Relaxed crystal structures

Nd3TmO6 (R-3), relaxed in r2SCAN:
{"group": "R-3", "cell": {"a": 9.927, "c": 11.528}, "sites": [["Nd", "18f", 0.0391, 0.2663, 0.208], ["Tm", "3a", 0, 0, 0], ["Tm", "3b", 0, 0, 0.5], ["O", "18f", 0.0276, 0.1844, 0.878], ["O", "18f", 0.0282, 0.211, 0.4052]]}

Ba2NdSbO6 (R-3), relaxed in r2SCAN:
{"group": "R-3", "cell": {"a": 6.087, "c": 14.798}, "sites": [["Ba", "6c", 0, 0, 0.251], ["Nd", "3a", 0, 0, 0], ["Sb", "3b", 0, 0, 0.5], ["O", "18f", 0.0273, 0.4727, 0.2443]]}

KNd2NbO6 (C2/m), relaxed in r2SCAN:
{"group": "C2/m", "cell": {"a": 12.594, "b": 5.717, "c": 8.751, "beta": 105.9}, "sites": [["K", "4i", 0.1151, 0, 0.4794], ["Nd", "4i", 0.1296, 0, 0.9293], ["Nd", "4i", 0.4111, 0, 0.7958], ["Nb", "4i", 0.3415, 0, 0.298], ["O", "4g", 0, 0.2507, 0], ["O", "4i", 0.325, 0, 0.5], ["O", "8j", 0.0483, 0.2676, 0.7071], ["O", "8j", 0.2359, 0.2331, 0.168]]}

Sr2NdTaO6 (P21/c), relaxed in r2SCAN:
{"group": "P2_1/c", "cell": {"a": 5.871, "b": 6.015, "c": 10.203, "beta": 124.82}, "sites": [["Sr", "4e", 0.2604, 0.0443, 0.7487], ["Nd", "2a", 0, 0, 0], ["Ta", "2d", 0.5, 0, 0.5], ["O", "4e", 0.1772, 0.0352, 0.2722], ["O", "4e", 0.2735, 0.6863, 0.0469], ["O", "4e", 0.3732, 0.2729, 0.555]]}

NdB3O6 (C2/c), relaxed in r2SCAN:
{"group": "C2/c", "cell": {"a": 9.8, "b": 8.102, "c": 6.37, "beta": 126.56}, "sites": [["Nd", "4e", 0, 0.1984, 0.25], ["B", "4e", 0, 0.7791, 0.25], ["B", "8f", 0.2254, 0.433, 0.0839], ["O", "8f", 0.1022, 0.3123, 0.9926], ["O", "8f", 0.1056, 0.1118, 0.712], ["O", "8f", 0.2006, 0.4121, 0.5009]]}
